Relaxed structures: Pm-3m YAg(100) on Pa-3 RuS2(100)

5 cells of YAg(100) on 2 of RuS2(100), with [02-1] along [011]; the film is strained by −1.6% and −1.6% in the plane and +1.8% along its normal. The learned potential PET-MAD placed the film on the substrate, for up to three pairs of terminations. DFT then relaxed up to 6 Å on each side of the interface, with the rest of the substrate held and the rest of the film rigid, and the same atoms of each slab alone.

The interface (20 Ag, 32 Ru, 64 S and 20 Y atoms), relaxed in r2SCAN+rVV10:
136
Lattice="5.6178 5.6178 0 -5.6178 5.6178 0 0 0 50.4" pbc="T T F"
S -2.177 3.375 7.327
S -0.63 6.182 7.323
S 4.988 6.182 7.323
S -2.177 8.993 7.327
Ru -0.032 2.696 8.024
Ru -2.772 5.503 8.026
Ru 2.845 5.503 8.026
Ru -0.032 8.313 8.024
S 0.631 4.908 8.531
S -3.439 7.717 8.529
S 2.179 7.717 8.529
S 0.631 10.526 8.531
S -0.623 2.156 10.094
S -2.183 4.965 10.097
S 3.435 4.965 10.097
S -0.623 7.774 10.094
Ru -2.794 2.804 10.738
Ru -0.011 5.613 10.737
Ru 5.607 5.613 10.737
Ru -2.794 8.422 10.738
S 0.641 3.44 11.377
S -3.448 6.249 11.379
S 2.17 6.249 11.379
S 0.641 9.058 11.377
S -0.629 0.629 12.921
S -2.18 3.438 12.921
S 3.438 3.438 12.921
S -0.629 6.247 12.921
Ru 0 2.809 13.55
Ru -2.809 5.618 13.55
Ru 2.809 5.618 13.55
Ru 0 8.427 13.55
S 2.18 2.18 14.178
S -4.989 4.989 14.178
S 0.629 4.989 14.178
S 2.18 7.798 14.178
S -0.629 2.18 15.73
S -2.18 4.989 15.73
S 3.438 4.989 15.73
S -0.629 7.798 15.73
Ru 0 0 16.358
Ru -2.809 2.809 16.358
Ru 2.809 2.809 16.358
Ru 0 5.618 16.358
S 0.629 3.438 16.987
S -3.438 6.247 16.987
S 2.18 6.247 16.987
S 0.629 9.055 16.987
S -0.629 0.629 18.539
S -2.18 3.438 18.539
S 3.438 3.438 18.539
S -0.629 6.247 18.539
Ru 0 2.809 19.167
Ru -2.809 5.618 19.167
Ru 2.809 5.618 19.167
Ru 0 8.427 19.167
S 2.18 2.18 19.796
S -4.989 4.989 19.796
S 0.629 4.989 19.796
S 2.18 7.798 19.796
S -0.629 2.18 21.348
S -2.18 4.989 21.348
S 3.438 4.989 21.348
S -0.629 7.798 21.348
Ru 0 0 21.976
Ru -2.809 2.809 21.976
Ru 2.809 2.809 21.976
Ru 0 5.618 21.976
S 0.629 3.438 22.605
S -3.438 6.247 22.605
S 2.18 6.247 22.605
S 0.629 9.055 22.605
S -2.184 3.435 24.144
S -0.645 6.277 24.135
S 3.446 3.459 24.157
S 4.992 6.226 24.158
Ru -0.008 2.806 24.767
Ru -2.789 5.649 24.798
Ru 2.777 5.609 24.776
Ru 0.004 8.45 24.766
S 0.632 4.955 25.349
S 2.179 2.184 25.41
S 2.125 7.756 25.405
S 0.609 10.625 25.442
S -0.811 2.263 26.872
S -0.503 7.891 27.006
S -1.859 5.413 27.116
S 3.161 4.99 27.163
Ru -2.744 3.334 27.299
Ru 0.38 5.593 27.501
Ru -2.804 8.212 27.602
Ru 5.261 5.816 27.678
S 0.704 3.388 28.149
S -4.25 4.549 28.619
Y 3.107 7.023 29.091
Y -0.453 8.627 29.552
Y -1.722 4.892 29.772
S 0.652 6.282 29.871
S -2.706 7.375 29.854
Y 0.502 0.681 30.399
Y 1.74 3.972 30.587
Ag -0.833 2.849 32.034
Ag 4.117 4.813 32.149
Ag 1.661 9.511 32.187
Ag 0.147 5.895 32.42
Ag -2.764 7.026 32.441
Y 2.72 7.025 33.792
Y -5.138 6.057 34.038
Y 1.566 3.737 34.076
Y -1.839 4.775 34.143
Y -0.606 8.321 34.052
Ag -0.659 2.625 35.924
Ag 3.835 4.872 35.924
Ag 0.464 5.996 35.924
Ag -2.906 7.12 35.924
Ag 1.588 9.367 35.924
Y 1.588 3.749 37.762
Y -1.783 4.872 37.762
Y -5.154 5.996 37.762
Y 2.711 7.12 37.762
Y -0.659 8.243 37.762
Ag -0.657 2.629 39.575
Ag 3.837 4.876 39.575
Ag 0.466 5.999 39.575
Ag -2.904 7.123 39.575
Ag 1.59 9.37 39.575
Y 1.588 3.747 41.428
Y -1.783 4.871 41.428
Y -5.153 5.994 41.428
Y 2.712 7.118 41.428
Y -0.659 8.241 41.428
Ag -0.658 2.627 43.187
Ag 3.836 4.874 43.187
Ag 0.465 5.998 43.187
Ag -2.905 7.121 43.187
Ag 1.589 9.368 43.187

The strained slab of Pm-3m YAg(100) alone (20 Ag and 20 Y atoms), relaxed in r2SCAN+rVV10:
40
Lattice="5.6178 5.6178 0 -5.6178 5.6178 0 0 0 25.92" pbc="T T F"
Y 1.631 3.542 6.502
Y -1.74 4.665 6.502
Y -5.111 5.79 6.502
Y 2.754 6.913 6.502
Y -0.616 8.036 6.502
Ag -0.616 2.419 8.244
Ag 3.878 4.666 8.244
Ag 0.506 5.789 8.244
Ag -2.864 6.913 8.245
Ag 1.63 9.16 8.245
Y 1.63 3.542 10.166
Y -1.74 4.665 10.166
Y -5.111 5.789 10.167
Y 2.754 6.912 10.166
Y -0.617 8.035 10.166
Ag -0.617 2.417 12.029
Ag 3.877 4.665 12.029
Ag 0.506 5.788 12.029
Ag -2.864 6.912 12.029
Ag 1.63 9.159 12.029
Y 1.63 3.541 13.867
Y -1.741 4.665 13.867
Y -5.111 5.788 13.867
Y 2.753 6.912 13.867
Y -0.617 8.035 13.867
Ag -0.615 2.421 15.68
Ag 3.879 4.668 15.68
Ag 0.508 5.791 15.68
Ag -2.862 6.915 15.68
Ag 1.632 9.162 15.68
Y 1.63 3.539 17.533
Y -1.74 4.663 17.533
Y -5.111 5.786 17.533
Y 2.754 6.91 17.533
Y -0.617 8.034 17.533
Ag -0.616 2.419 19.292
Ag 3.878 4.666 19.292
Ag 0.507 5.79 19.292
Ag -2.863 6.913 19.292
Ag 1.631 9.16 19.292
